Relaxed structures from a DFT study of O on As's site at the As core of the 90° Shockley partial in GaAs (F-43m)

They can include metastable forms and reference structures, such as a clean host or a free molecule. Learned potentials proposed many of the starting structures, and made any amorphous part.

The defect in the dipole's cell (As287Ga288O, charge -2, net moment 1 μB), relaxed in r2SCAN:
576
Lattice="19.6274 -19.6999 0.0151 21.968 19.6999 -0.0305 0 0 16.0337" pbc="T T T"
Ga 22.716 -15.997 0.009
As 22.62 -13.538 0.008
Ga 17.981 -12.724 0.008
As 10.976 -10.284 0.013
As 17.962 -10.26 0.008
As 24.876 -10.232 0.004
Ga 20.283 -9.438 0.007
As 20.323 -6.979 0.011
As 27.196 -6.986 0.009
Ga 29.496 -6.189 0.026
Ga 8.599 -6.122 0.014
Ga 15.7 -6.146 0.003
Ga 22.642 -6.149 0.008
As 29.554 -3.755 0.028
As 8.507 -3.663 0.015
As 15.832 -3.687 0
As 22.764 -3.694 0.013
Ga 3.812 -2.868 0.01
Ga 18.193 -2.869 0.008
Ga 25.083 -2.856 0.004
As 18.535 -0.424 0.01
Ga 1.103 0.411 0.014
Ga 20.859 0.419 -0.001
As 28.133 2.826 0
As 21.141 2.87 0.006
As 14.359 3.006 -0.005
Ga 30.559 3.504 0.013
Ga 23.476 3.701 0.007
Ga 16.642 3.756 0.005
As 30.599 6.028 -0.001
As 16.71 6.192 0.005
As 23.584 6.159 0.003
Ga 32.925 6.912 -0.015
Ga 19.006 6.995 0
Ga 25.916 6.972 0.007
As 19.023 9.441 -0.002
As 25.949 9.434 -0.002
Ga 28.279 10.248 0.003
Ga 14.417 10.255 0.003
Ga 21.322 10.265 -0.008
As 14.378 12.699 0.018
As 21.281 12.719 -0.018
As 28.251 12.716 -0.011
Ga 16.669 13.5 -0.022
Ga 23.584 13.542 -0.018
As 3.449 -0.417 0.074
Ga 7.912 0.4 0.057
Ga 31.838 -2.955 0.162
Ga 13.891 0.622 0.276
As 32.293 -0.582 0.408
Ga 11.646 0.613 1.308
As 34.626 -0.552 1.834
Ga 12.179 -6.057 1.942
As 12.243 -3.571 1.853
Ga 39.239 0.411 1.936
As 10.969 2.937 1.897
Ga 8.702 7.021 1.948
As 16.958 -16.829 1.993
Ga 19.263 -15.996 2.006
As 19.16 -13.54 2.008
As 26.044 -13.501 1.99
Ga 14.456 -12.762 2.011
Ga 21.465 -12.719 2.009
As 14.462 -10.274 2.006
As 21.435 -10.262 2.01
As 28.306 -10.249 1.992
Ga 30.616 -9.49 2.003
Ga 9.819 -9.408 2.02
Ga 16.795 -9.44 2.014
Ga 23.737 -9.43 2.012
As 30.609 -7.069 2.009
As 16.839 -6.969 2.022
As 23.766 -6.98 2.013
As 9.831 -6.909 2.012
Ga 19.177 -6.154 2.017
Ga 26.072 -6.165 2.01
As 5.03 -3.675 2.022
As 19.306 -3.693 2.027
As 26.162 -3.715 2.011
Ga 21.646 -2.859 2.016
Ga 28.466 -2.915 2.019
Ga 35.101 -2.938 1.991
Ga 14.687 -2.809 1.984
As 28.715 -0.463 1.987
As 21.947 -0.409 2.019
Ga 17.506 0.412 2.043
Ga 24.293 0.427 1.987
As 4.236 2.872 1.998
As 17.716 2.872 2.011
As 24.626 2.873 2.012
Ga 34.133 3.531 1.99
Ga 20.022 3.697 2.015
Ga 27.003 3.669 2.017
Ga 6.489 3.757 1.961
Ga 13.211 3.829 1.971
As 34.093 6.046 1.986
As 27.085 6.137 2.01
As 13.267 6.249 2.001
As 20.129 6.154 2.006
Ga 29.448 6.902 2.015
Ga 15.57 7.004 2.002
Ga 22.44 6.984 2.008
As 15.572 9.442 2.003
As 22.474 9.443 1.999
As 29.469 9.402 2.001
Ga 17.866 10.253 1.998
Ga 24.79 10.268 2
As 17.824 12.697 1.986
As 24.764 12.73 1.99
Ga 20.11 13.531 1.982
Ga 27.084 13.561 1.997
As 20.001 15.981 1.962
Ga 22.279 16.817 1.967
As 21.943 19.272 1.966
Ga 32.889 -6.257 2.085
Ga 7.349 -2.793 2.062
As 15.214 -0.397 2.067
Ga 4.65 0.423 2.062
As 31.696 2.713 2.087
As 32.862 -3.838 2.17
As 7.035 -0.338 2.202
Ga 31.032 0.299 2.296
As 11.757 -0.36 3.638
Ga 35.776 0.389 3.826
Ga 11.194 -2.752 3.914
As 38.147 -0.43 3.939
Ga 9.856 3.808 3.927
As 9.845 6.24 3.945
As 20.429 -16.826 4.009
Ga 22.721 -15.997 4.018
As 15.675 -13.548 4.009
As 22.614 -13.545 4.014
Ga 17.993 -12.722 4.012
Ga 24.905 -12.719 4.009
As 10.982 -10.275 4.021
As 17.97 -10.261 4.014
As 24.864 -10.272 4.012
Ga 27.159 -9.469 4.002
Ga 13.303 -9.396 4.002
Ga 20.288 -9.44 4.015
As 20.328 -6.983 4.017
As 27.16 -7.038 4.012
As 13.325 -6.904 3.983
Ga 29.469 -6.317 4.011
Ga 22.642 -6.15 4.016
Ga 15.681 -6.112 4.024
Ga 8.676 -6.011 4.024
As 29.462 -3.908 4.004
As 36.242 -3.757 3.992
As 22.763 -3.696 4.019
As 15.78 -3.643 4.037
As 8.703 -3.499 4.029
Ga 3.786 -2.879 4.01
Ga 25.081 -2.872 4.015
Ga 18.164 -2.849 4.03
As 3.441 -0.423 4.01
As 25.342 -0.421 4.017
Ga 1.117 0.417 3.98
Ga 27.65 0.391 3.967
As 28.148 2.82 4.038
As 35.421 2.837 3.981
As 14.282 2.877 3.962
As 21.153 2.872 4.02
As 7.572 3.001 3.991
Ga 16.578 3.692 4.006
Ga 23.488 3.702 4.018
Ga 37.741 3.69 3.968
As 16.676 6.15 4.007
As 23.598 6.164 4.011
Ga 32.942 6.926 3.996
Ga 12.135 7.029 4.005
Ga 18.979 6.965 4.006
Ga 25.933 6.984 4.011
As 19.008 9.417 3.998
As 12.129 9.453 4.01
As 25.972 9.454 4.003
Ga 14.439 10.21 4.023
Ga 21.307 10.253 4
Ga 28.312 10.276 4.003
As 14.423 12.634 4.044
As 21.27 12.708 3.987
As 28.313 12.768 3.994
Ga 16.688 13.499 3.999
Ga 23.572 13.533 3.988
As 23.458 15.987 3.974
Ga 18.861 16.819 3.969
As 18.519 -0.404 4.095
Ga 14.056 0.4 4.054
Ga 20.868 0.42 4.057
Ga 30.582 3.571 4.089
As 30.602 6.067 4.055
Ga 31.684 -3.036 4.176
Ga 8.071 0.611 4.29
As 31.175 -0.641 4.679
Ga 10.309 0.604 5.33
As 28.903 -0.61 5.81
As 34.841 -0.472 5.884
Ga 39.298 0.421 5.934
As 10.938 2.93 5.909
As 16.959 -16.826 6.011
Ga 19.266 -15.998 6.018
As 19.16 -13.541 6.021
As 26.041 -13.5 6.028
Ga 14.505 -12.711 6.014
Ga 21.467 -12.721 6.022
As 21.433 -10.264 6.022
As 28.309 -10.251 6.006
As 14.485 -10.24 6.005
Ga 30.61 -9.467 6.032
Ga 9.82 -9.408 6.027
Ga 16.815 -9.426 6.017
Ga 23.735 -9.436 6.016
As 16.857 -6.965 6.015
As 23.762 -6.987 6.022
As 30.607 -7.041 6.039
As 9.83 -6.911 6.027
Ga 19.191 -6.15 6.022
Ga 26.069 -6.19 6.02
Ga 12.176 -6.057 6.008
As 5.002 -3.702 6.008
As 19.323 -3.694 6.022
As 26.144 -3.745 6.026
As 12.231 -3.567 6.008
Ga 28.449 -3.008 5.997
Ga 21.662 -2.861 6.028
Ga 35.097 -2.935 5.982
Ga 7.307 -2.813 6.011
As 22.002 -0.415 6.049
Ga 24.331 0.432 6.05
As 4.228 2.877 6.012
As 17.691 2.871 6.019
As 24.629 2.88 6.029
Ga 13.229 3.724 5.976
Ga 20.011 3.689 6.017
Ga 26.995 3.685 6.019
Ga 34.247 3.673 6.018
Ga 6.493 3.759 6.019
As 20.121 6.149 6.012
As 27.083 6.149 6.023
As 34.155 6.141 6.004
As 13.253 6.175 5.997
Ga 29.439 6.931 6.047
Ga 8.706 7.011 5.967
Ga 15.552 6.97 6.016
Ga 22.434 6.977 6.01
As 15.572 9.411 6.029
As 22.468 9.436 6.004
As 29.465 9.421 6.02
Ga 17.869 10.227 6.003
Ga 24.785 10.257 6.003
As 17.842 12.67 5.99
As 24.752 12.716 5.993
Ga 20.12 13.529 5.993
Ga 27.07 13.541 5.988
As 20.021 15.983 5.975
Ga 22.299 16.824 5.983
As 22.012 19.285 5.975
Ga 32.909 -6.285 6.062
As 32.886 -3.861 6.102
Ga 14.643 -2.78 6.064
As 6.749 -0.401 6.093
Ga 4.465 0.412 6.052
Ga 17.326 0.423 6.089
As 31.921 2.802 6.118
As 14.931 -0.328 6.207
Ga 32.598 0.42 6.348
As 10.199 -0.385 7.639
Ga 10.815 -2.775 7.914
Ga 35.95 0.383 7.861
Ga 9.869 3.78 7.929
As 20.43 -16.825 8.027
Ga 22.719 -15.994 8.028
As 15.679 -13.537 8.024
As 22.623 -13.535 8.027
Ga 17.998 -12.713 8.028
Ga 24.905 -12.671 8.02
As 10.982 -10.269 8.035
As 17.971 -10.25 8.027
As 24.882 -10.227 8.022
Ga 13.313 -9.425 8.015
Ga 20.291 -9.431 8.028
Ga 27.186 -9.42 8.01
As 20.332 -6.971 8.031
As 27.211 -6.975 8.025
As 13.356 -6.948 7.992
Ga 29.516 -6.175 8.039
Ga 8.598 -6.12 8.031
Ga 15.705 -6.14 8.022
Ga 22.652 -6.144 8.031
As 36.25 -3.797 7.966
As 8.505 -3.661 8.032
As 15.836 -3.683 8.02
As 22.78 -3.685 8.034
As 29.579 -3.724 8.041
Ga 3.815 -2.868 8.029
Ga 18.199 -2.865 8.031
Ga 25.108 -2.856 8.031
As 18.546 -0.42 8.034
As 25.556 -0.42 7.99
As 38.25 -0.436 7.957
Ga 1.12 0.416 8.049
Ga 20.875 0.42 8.034
Ga 27.976 0.402 7.988
As 28.201 2.845 8.007
As 35.444 2.817 8.012
As 7.627 2.884 8.001
As 21.143 2.872 8.025
As 14.357 3.006 8.012
Ga 23.477 3.703 8.026
Ga 37.752 3.702 8
Ga 16.639 3.759 8.023
As 9.839 6.216 7.968
As 16.708 6.194 8.023
As 23.583 6.161 8.02
Ga 32.941 6.934 8.015
Ga 12.135 7 7.999
Ga 19.003 6.996 8.017
Ga 25.916 6.971 8.024
As 12.129 9.433 8.013
As 19.023 9.441 8.014
As 25.948 9.434 8.013
Ga 14.43 10.221 8.035
Ga 21.321 10.266 8.009
Ga 28.276 10.254 8.016
As 21.284 12.719 8.001
As 28.249 12.721 8.003
Ga 16.696 13.467 7.99
Ga 23.586 13.543 8.001
As 23.48 15.998 7.992
Ga 18.865 16.8 7.978
As 3.46 -0.415 8.101
Ga 7.907 0.4 8.075
Ga 30.626 3.532 8.119
As 30.617 6.048 8.05
As 14.408 12.657 8.065
Ga 31.912 -3.03 8.159
Ga 13.886 0.623 8.293
As 32.492 -0.653 8.617
Ga 11.642 0.613 9.324
As 34.749 -0.625 9.725
As 12.242 -3.569 9.87
As 10.967 2.937 9.915
As 16.976 -16.823 10.028
Ga 19.279 -15.989 10.033
As 19.167 -13.535 10.031
As 26.047 -13.494 10.01
Ga 14.463 -12.763 10.031
Ga 21.473 -12.711 10.03
As 14.465 -10.273 10.026
As 21.444 -10.255 10.03
As 28.309 -10.235 10.013
Ga 30.613 -9.466 10.029
Ga 9.819 -9.4 10.041
Ga 16.798 -9.438 10.033
Ga 23.746 -9.42 10.031
As 16.844 -6.966 10.04
As 23.782 -6.97 10.033
As 30.606 -7.034 10.043
As 9.831 -6.904 10.03
Ga 26.089 -6.151 10.03
Ga 12.18 -6.054 9.961
Ga 19.183 -6.149 10.037
As 5.029 -3.673 10.042
As 19.319 -3.688 10.045
As 26.187 -3.701 10.037
Ga 35.141 -3.036 9.984
Ga 21.663 -2.852 10.039
Ga 14.686 -2.808 10.002
As 22.011 -0.407 10.032
Ga 24.391 0.418 10.011
Ga 39.259 0.421 9.998
As 4.239 2.876 10.018
As 17.715 2.873 10.027
As 24.641 2.872 10.019
Ga 34.141 3.527 10.03
Ga 20.02 3.701 10.03
Ga 27.013 3.657 10.034
Ga 6.491 3.763 9.98
Ga 13.209 3.828 9.99
As 34.099 6.043 10.008
As 27.09 6.132 10.019
As 13.268 6.247 10.021
As 20.127 6.157 10.023
Ga 29.439 6.936 10.035
Ga 8.704 7.031 9.969
Ga 15.573 6.997 10.028
Ga 22.438 6.987 10.024
As 15.579 9.432 10.038
As 22.473 9.445 10.017
As 29.464 9.425 10.017
Ga 17.871 10.247 10.02
Ga 24.789 10.269 10.016
As 17.833 12.69 10.013
As 24.763 12.731 10.009
Ga 20.117 13.527 10.005
Ga 27.083 13.564 10.014
As 20.008 15.977 9.992
Ga 22.285 16.817 9.994
As 21.956 19.274 10.005
Ga 32.899 -6.278 10.113
Ga 28.495 -2.904 10.055
Ga 7.348 -2.792 10.081
As 28.87 -0.471 10.088
As 15.211 -0.396 10.082
Ga 4.654 0.426 10.088
Ga 17.501 0.414 10.058
As 32.887 -3.85 10.196
As 7.037 -0.337 10.223
As 31.729 2.643 10.187
Ga 31.216 0.155 10.512
As 11.756 -0.36 11.654
Ga 11.194 -2.751 11.931
As 38.053 -0.44 11.934
Ga 35.634 0.345 11.949
Ga 9.857 3.811 11.944
As 20.439 -16.822 12.036
Ga 22.73 -15.987 12.04
As 15.664 -13.562 12.031
As 22.625 -13.532 12.034
Ga 17.986 -12.727 12.033
Ga 24.917 -12.696 12.029
As 10.981 -10.278 12.038
As 17.968 -10.265 12.032
As 24.887 -10.243 12.031
Ga 13.3 -9.4 12.021
Ga 20.289 -9.439 12.033
Ga 27.184 -9.417 12.023
As 20.335 -6.98 12.035
As 27.207 -6.971 12.034
As 13.324 -6.906 12
Ga 29.514 -6.18 12.045
Ga 15.68 -6.113 12.041
Ga 22.652 -6.142 12.036
Ga 8.676 -6.008 12.042
As 36.233 -3.766 12.033
As 22.786 -3.688 12.038
As 8.703 -3.497 12.047
Ga 3.785 -2.878 12.033
Ga 18.165 -2.849 12.042
As 3.441 -0.422 12.036
As 25.448 -0.412 12.048
Ga 1.118 0.419 12.018
As 35.411 2.806 12.005
As 14.283 2.875 11.978
As 21.155 2.872 12.029
As 7.574 3.003 12.009
Ga 16.579 3.69 12.024
Ga 23.491 3.699 12.028
Ga 37.734 3.675 11.995
As 16.679 6.146 12.03
As 9.846 6.243 11.962
As 23.597 6.163 12.022
Ga 32.936 6.921 12.017
Ga 12.135 7.033 12.022
Ga 18.981 6.967 12.027
Ga 25.931 6.982 12.021
As 19.01 9.419 12.022
As 12.128 9.459 12.027
As 25.972 9.453 12.015
Ga 14.436 10.217 12.05
Ga 21.309 10.253 12.02
Ga 28.306 10.288 12.02
As 21.271 12.708 12.012
As 28.31 12.776 12.011
Ga 16.687 13.495 12.022
Ga 23.572 13.532 12.01
As 23.457 15.987 12.001
Ga 18.846 16.816 11.989
As 29.552 -3.735 12.06
As 15.78 -3.644 12.052
Ga 25.11 -2.854 12.05
Ga 31.773 -2.746 12.114
O 31.745 -0.798 12.099
As 18.524 -0.405 12.1
Ga 14.054 0.399 12.069
Ga 20.876 0.419 12.052
Ga 27.811 0.38 12.128
As 28.146 2.837 12.056
Ga 30.548 3.613 12.11
As 30.591 6.095 12.054
As 14.417 12.644 12.082
Ga 8.075 0.614 12.309
Ga 10.312 0.605 13.348
As 34.539 -0.5 13.921
Ga 31.874 0.068 13.934
As 10.941 2.931 13.925
As 16.95 -16.836 14.031
Ga 19.259 -16.002 14.036
As 19.157 -13.543 14.038
As 26.045 -13.494 14.045
Ga 14.464 -12.755 14.032
Ga 21.465 -12.717 14.038
As 14.466 -10.271 14.02
As 21.438 -10.259 14.038
As 28.311 -10.241 14.022
Ga 30.609 -9.45 14.041
Ga 9.819 -9.409 14.042
Ga 16.799 -9.444 14.033
Ga 23.742 -9.42 14.032
As 16.848 -6.978 14.03
As 23.781 -6.968 14.039
As 9.83 -6.912 14.043
Ga 19.184 -6.158 14.035
Ga 12.175 -6.059 14.024
Ga 26.09 -6.143 14.04
As 5.004 -3.703 14.027
As 19.317 -3.701 14.033
As 12.231 -3.569 14.024
Ga 21.657 -2.865 14.037
Ga 35.07 -2.893 14.009
Ga 7.309 -2.813 14.029
As 29.077 -0.461 14.045
As 21.987 -0.418 14.044
Ga 24.312 0.427 14.033
Ga 39.213 0.402 13.956
As 31.786 2.641 14.027
As 4.234 2.88 14.031
As 17.695 2.868 14.034
As 24.619 2.877 14.038
Ga 34.136 3.557 14.015
Ga 13.231 3.723 13.991
Ga 20.015 3.687 14.03
Ga 26.98 3.693 14.041
Ga 6.497 3.763 14.037
As 20.124 6.147 14.029
As 34.109 6.062 14.014
As 13.256 6.174 14.01
As 27.076 6.156 14.035
Ga 8.708 7.019 13.982
Ga 15.553 6.973 14.035
Ga 22.438 6.974 14.026
As 15.571 9.415 14.049
As 22.471 9.433 14.022
As 29.46 9.431 14.032
Ga 17.866 10.236 14.026
Ga 24.787 10.254 14.02
As 17.832 12.68 14.022
As 24.754 12.713 14.011
Ga 20.111 13.534 14.013
Ga 27.07 13.541 14.009
As 20.003 15.988 14.001
Ga 22.282 16.826 14.002
As 21.957 19.284 13.984
As 30.596 -7.022 14.053
Ga 32.866 -6.191 14.054
As 26.202 -3.696 14.051
As 32.826 -3.749 14.095
Ga 14.642 -2.781 14.078
Ga 28.501 -2.837 14.062
As 6.753 -0.401 14.111
Ga 4.472 0.414 14.071
Ga 17.327 0.421 14.097
Ga 29.429 6.945 14.053
As 14.931 -0.33 14.22
As 10.203 -0.385 15.656
Ga 10.817 -2.775 15.93
Ga 35.754 0.323 15.898
Ga 27.797 0.378 15.938
Ga 9.872 3.781 15.945
As 20.427 -16.828 16.04
As 15.66 -13.555 16.037
Ga 24.901 -12.674 16.036
Ga 13.305 -9.435 16.027
Ga 27.178 -9.427 16.027
As 13.352 -6.956 16.006
As 36.203 -3.766 16.006
As 25.426 -0.415 16.022
As 38.125 -0.436 15.962
As 35.393 2.788 16.007
As 7.63 2.884 16.017
Ga 37.704 3.679 16.004
As 9.84 6.217 15.98
Ga 12.137 7 16.009
As 12.129 9.432 16.016
As 23.477 15.997 16.004
Ga 18.824 16.813 15.996
